Relaxed surfaces of SbSc3Te2 (R-3m)

Miller indices refer to the conventional cell with roughly a = 4.1 Å, c = 30.4 Å. A slab's termination, or an adsorbate's site, needn't be the most stable one. Unless it was free, the lattice is the bulk crystal's, which may come from another functional.

A (01-12) slab with H added as an adsorbate (HSb6Sc18Te12), relaxed in RPBE with the first 24 atoms held:
37
Lattice="8.4313 0 0 0 10.6247 0 0 0 25.1736" pbc="T T F"
Te 0 2.205 6.245
Te 4.216 2.205 6.245
Sc 2.108 0.22 7.24
Sc 6.323 0.22 7.24
Sb 0 8.866 7.565
Sb 4.216 8.866 7.565
Sc 2.108 3.414 7.931
Sc 6.323 3.414 7.931
Sc 2.108 7.2 8.68
Sc 6.323 7.2 8.68
Te 0 5.078 9.305
Te 4.216 5.078 9.305
Te 2.108 1.318 9.904
Te 6.323 1.318 9.904
Sc 0 9.909 10.487
Sc 4.216 9.909 10.487
Sc 0 2.803 11.337
Sc 4.216 2.803 11.337
Sb 2.108 8.116 11.337
Sb 6.323 8.116 11.337
Sc 0 6.322 12.187
Sc 4.216 6.322 12.187
Te 2.108 4.289 12.77
Te 6.323 4.289 12.77
Te 0.054 0.534 13.286
Te 4.16 0.534 13.286
Sc 2.107 9.019 13.996
Sc 6.323 9.177 14.15
Sc 2.107 2.186 14.723
Sc 6.323 1.935 14.811
Sb 4.224 7.357 15.103
Sb 8.423 7.358 15.104
Sc 2.107 5.383 15.43
Sc 6.323 5.365 15.429
H 6.323 0.063 15.517
Te 4.221 3.382 16.395
Te 8.425 3.382 16.395
